Relaxed structures from a DFT study of the etch step (*O)3Si(OH) + HF(g) → (*O)2SiF(OH) + *OH (HF breaking the Si-O back bond, with a neighbouring group of the surface as the proton's relay) on amorphous SiO2 with 1.4 free OH per nm²

They can include metastable forms, forms that only their symmetry keeps from distorting, and reference structures, such as a clean host or a free molecule. Many lattices were held, and may come from another functional. Learned potentials proposed many of the starting structures, and made any amorphous part.

A slab (1 F, 9 H, 58 O and 29 Si atoms), relaxed in r2SCAN+rVV10 with the first 34 atoms held:
97
Lattice="12.0481 0 0 -0.1842 12.0409 0 0 0 25" pbc="T T F"
H 6.495 8.504 6
H 1.397 2.37 6.221
H 5.891 4.253 6.189
H 11.44 11.547 6.235
O 0.269 11.591 6.618
O 0.771 2.226 6.933
O 8.161 3.645 7.092
H 10.633 4.226 7.212
Si 6.606 3.958 7.436
Si 6.571 8.685 7.449
Si 0.771 0.764 7.654
O 7.192 10.182 7.744
H 2.94 4.14 7.884
Si 9.444 3.98 8.027
O 5.941 2.668 8.148
O 7.549 7.546 8.092
O 5.076 8.57 8.086
O 2.237 0.405 8.21
O 6.488 5.182 8.481
O 9.145 0.083 8.704
O 11.695 0.874 8.784
O 9.067 5.368 8.81
O 3.884 10.753 8.875
O 9.703 2.679 8.951
Si 7.654 6.183 8.968
Si 7.948 10.878 9.001
Si 3.326 0.06 9.347
Si 10.2 1.178 9.301
Si 4.285 9.267 9.312
O 8.806 9.659 9.647
O 2.968 8.441 9.835
O 6.863 11.426 10.101
O 5.329 9.28 10.562
O 2.308 11.819 10.685
Si 3.047 4.293 9.37
O 3.121 5.889 9.53
O 4.474 1.137 9.638
Si 5.369 2.461 9.628
O 4.415 3.692 10.029
O 1.817 3.674 10.241
O 7.318 6.384 10.543
O 6.692 2.37 10.554
Si 2.855 7.037 10.607
O 10.383 1.067 10.88
O 1.397 6.796 11.273
Si 9.128 9.444 11.257
O 9.113 3.192 11.612
O 10.578 10.029 11.646
O 11.775 3.202 11.746
O 4.095 7.105 11.677
O 8.966 7.905 11.73
Si 7.071 11.53 11.699
Si 7.699 2.445 11.786
Si 1.339 3.362 11.771
Si 10.466 2.298 11.941
Si 5.006 8.444 11.943
Si 7.652 6.988 12.011
Si 1.993 0.311 12.149
O 7.992 10.276 12.073
O 8.138 0.85 12.154
O 2.032 1.955 12.239
O 0.275 11.901 12.413
O 6.408 7.914 12.527
O 5.755 11.771 12.603
O 1.658 4.67 12.728
Si 1.156 6.242 12.795
O 4.187 9.392 12.938
Si 11.302 10.739 12.93
O 6.909 2.997 13.044
O 7.797 5.846 13.168
O 2.792 11.679 13.261
O 10.342 1.618 13.367
O 11.701 6.322 13.407
O 0.26 9.609 13.543
H 4.976 6.126 13.587
O 1.972 7.377 13.657
O 10.098 11.314 13.902
Si 9.175 0.545 13.968
Si 3.571 10.453 13.995
O 5.352 5.639 14.327
F 9.979 8.082 14.275
Si 6.025 11.968 14.253
Si 1.27 8.667 14.41
O 7.618 11.607 14.377
Si 6.948 5.519 14.548
Si 7.16 2.581 14.61
O 5.998 1.442 14.841
Si 11.092 7.059 14.751
O 8.562 1.824 14.887
O 2.497 9.617 14.91
O 4.83 11.041 14.864
O 7.137 4.05 15.278
O 0.253 7.924 15.453
O 7.586 6.576 15.626
O 10.423 6.014 15.761
H 9.465 6.132 15.884
H 7.139 6.642 16.474
